Relaxed surfaces of Fe3CuPd2Sb3 (Cmme)

Miller indices refer to the conventional cell with roughly a = 5.5 Å, b = 16.7 Å, c = 6.6 Å. A slab's termination, or an adsorbate's site, needn't be the most stable one. Unless it was free, the lattice is the bulk crystal's, which may come from another functional.

A (001) slab with H added as an adsorbate (4 Cu, 12 Fe, 1 H, 8 Pd and 12 Sb atoms, net moment 34.1 μB), relaxed in r2SCAN with the first 24 atoms held:
37
Lattice="5.5055 0 0 -2.7527 8.2925 0 0 0 24.9798" pbc="T T F"
Sb 0 1.421 5.94
Sb 2.753 4.146 5.857
Sb 0 6.872 5.94
Pd 2.753 1.374 6.109
Pd 2.753 6.918 6.109
Cu 0 4.146 6.292
Fe 1.376 0 7.924
Fe 4.129 0 7.924
Fe 1.419 2.841 7.96
Fe 4.087 2.841 7.96
Fe -1.419 5.451 7.96
Fe 1.419 5.451 7.96
Pd 0 1.394 9.797
Cu 2.753 4.146 9.78
Pd 0 6.898 9.797
Sb 2.753 1.377 9.927
Sb 2.753 6.915 9.927
Sb 0 4.146 10.005
Sb 2.753 4.146 12.474
Sb 0 1.377 12.553
Sb 0 6.915 12.553
Pd 2.753 1.394 12.683
Cu 0 4.146 12.7
Pd 2.753 6.898 12.683
Fe 1.293 2.815 14.527
Fe 4.215 2.814 14.526
Fe -1.343 5.444 14.503
Fe 1.34 5.442 14.504
Fe 1.327 0.028 14.561
Fe 4.179 0.027 14.562
Cu 2.754 4.11 16.144
Pd -0.002 6.919 16.319
Pd -0.002 1.36 16.549
Sb 2.75 1.41 16.547
Sb -0.002 4.136 16.623
Sb 2.751 6.859 16.557
H -0.003 1.271 18.141

A (001) slab with H added as an adsorbate (4 Cu, 12 Fe, 1 H, 8 Pd and 12 Sb atoms, net moment 34.3 μB), relaxed in r2SCAN with the first 24 atoms held:
37
Lattice="5.5055 0 0 -2.7527 8.2925 0 0 0 24.9798" pbc="T T F"
Sb 0 1.421 5.94
Sb 2.753 4.146 5.857
Sb 0 6.872 5.94
Pd 2.753 1.374 6.109
Pd 2.753 6.918 6.109
Cu 0 4.146 6.292
Fe 1.376 0 7.924
Fe 4.129 0 7.924
Fe 1.419 2.841 7.96
Fe 4.087 2.841 7.96
Fe -1.419 5.451 7.96
Fe 1.419 5.451 7.96
Pd 0 1.394 9.797
Cu 2.753 4.146 9.78
Pd 0 6.898 9.797
Sb 2.753 1.377 9.927
Sb 2.753 6.915 9.927
Sb 0 4.146 10.005
Sb 2.753 4.146 12.474
Sb 0 1.377 12.553
Sb 0 6.915 12.553
Pd 2.753 1.394 12.683
Cu 0 4.146 12.7
Pd 2.753 6.898 12.683
Fe 1.376 0 14.548
Fe 4.129 0 14.548
Fe 1.394 2.862 14.531
Fe 4.116 2.86 14.531
Fe -1.394 5.431 14.531
Fe 1.389 5.432 14.53
Pd 0.001 1.402 16.344
Pd -0.001 6.89 16.344
Cu 2.753 4.146 16.424
Sb 2.755 1.428 16.547
Sb 2.751 6.864 16.547
Sb 0 4.146 16.621
H 2.753 4.148 17.946

A (001) slab with CO added as an adsorbate (1 C, 4 Cu, 12 Fe, 1 O, 8 Pd and 12 Sb atoms, net moment 34.3 μB), relaxed in r2SCAN with the first 24 atoms held:
38
Lattice="5.5055 0 0 -2.7527 8.2925 0 0 0 24.9798" pbc="T T F"
Sb 0 1.421 5.94
Sb 2.753 4.146 5.857
Sb 0 6.872 5.94
Pd 2.753 1.374 6.109
Pd 2.753 6.918 6.109
Cu 0 4.146 6.292
Fe 1.376 0 7.924
Fe 4.129 0 7.924
Fe 1.419 2.841 7.96
Fe 4.087 2.841 7.96
Fe -1.419 5.451 7.96
Fe 1.419 5.451 7.96
Pd 0 1.394 9.797
Cu 2.753 4.146 9.78
Pd 0 6.898 9.797
Sb 2.753 1.377 9.927
Sb 2.753 6.915 9.927
Sb 0 4.146 10.005
Sb 2.753 4.146 12.474
Sb 0 1.377 12.553
Sb 0 6.915 12.553
Pd 2.753 1.394 12.683
Cu 0 4.146 12.7
Pd 2.753 6.898 12.683
Fe 1.377 0 14.53
Fe 4.129 0 14.53
Fe 1.424 2.864 14.539
Fe 4.081 2.87 14.538
Fe -1.424 5.428 14.539
Fe 1.424 5.423 14.538
Pd 0 1.424 16.329
Pd 0.001 6.868 16.329
Sb 2.755 1.327 16.525
Sb 0.002 4.146 16.546
Cu 2.755 4.146 16.476
Sb 2.751 6.965 16.525
C 2.767 4.147 18.342
O 2.775 4.147 19.478

A (001) slab with CO added as an adsorbate (1 C, 4 Cu, 12 Fe, 1 O, 8 Pd and 12 Sb atoms, net moment 33.8 μB), relaxed in r2SCAN with the first 24 atoms held:
38
Lattice="5.5055 0 0 -2.7527 8.2925 0 0 0 24.9798" pbc="T T F"
Sb 0 1.421 5.94
Sb 2.753 4.146 5.857
Sb 0 6.872 5.94
Pd 2.753 1.374 6.109
Pd 2.753 6.918 6.109
Cu 0 4.146 6.292
Fe 1.376 0 7.924
Fe 4.129 0 7.924
Fe 1.419 2.841 7.96
Fe 4.087 2.841 7.96
Fe -1.419 5.451 7.96
Fe 1.419 5.451 7.96
Pd 0 1.394 9.797
Cu 2.753 4.146 9.78
Pd 0 6.898 9.797
Sb 2.753 1.377 9.927
Sb 2.753 6.915 9.927
Sb 0 4.146 10.005
Sb 2.753 4.146 12.474
Sb 0 1.377 12.553
Sb 0 6.915 12.553
Pd 2.753 1.394 12.683
Cu 0 4.146 12.7
Pd 2.753 6.898 12.683
Fe 1.259 2.782 14.546
Fe 4.248 2.78 14.545
Fe -1.339 5.436 14.484
Fe 1.335 5.436 14.484
Fe 1.286 0.046 14.573
Fe 4.217 0.041 14.575
Cu 2.753 4.085 16.127
Pd -0.003 6.942 16.31
Sb 2.749 1.411 16.453
Sb 2.751 6.788 16.505
Sb -0.002 4.195 16.593
Pd -0.004 1.323 16.784
C -0.004 1.311 18.744
O -0.005 1.265 19.88

A (001) slab (4 Cu, 12 Fe, 8 Pd and 12 Sb atoms, net moment 34.3 μB), relaxed in r2SCAN with the first 24 atoms held:
36
Lattice="5.5055 0 0 -2.7527 8.2925 0 0 0 24.9798" pbc="T T F"
Sb 0 1.421 5.94
Sb 2.753 4.146 5.857
Sb 0 6.872 5.94
Pd 2.753 1.374 6.109
Pd 2.753 6.918 6.109
Cu 0 4.146 6.292
Fe 1.376 0 7.924
Fe 4.129 0 7.924
Fe 1.419 2.841 7.96
Fe 4.087 2.841 7.96
Fe -1.419 5.451 7.96
Fe 1.419 5.451 7.96
Pd 0 1.394 9.797
Cu 2.753 4.146 9.78
Pd 0 6.898 9.797
Sb 2.753 1.377 9.927
Sb 2.753 6.915 9.927
Sb 0 4.146 10.005
Sb 2.753 4.146 12.474
Sb 0 1.377 12.553
Sb 0 6.915 12.553
Pd 2.753 1.394 12.683
Cu 0 4.146 12.7
Pd 2.753 6.898 12.683
Fe 1.328 2.84 14.52
Fe 4.179 2.839 14.519
Fe -1.328 5.452 14.52
Fe 1.326 5.454 14.519
Fe 1.376 0 14.558
Fe 4.129 0 14.558
Cu 2.753 4.146 16.177
Pd 0.001 1.37 16.38
Pd -0.001 6.923 16.38
Sb 2.753 1.431 16.536
Sb 2.752 6.862 16.536
Sb 0 4.146 16.625
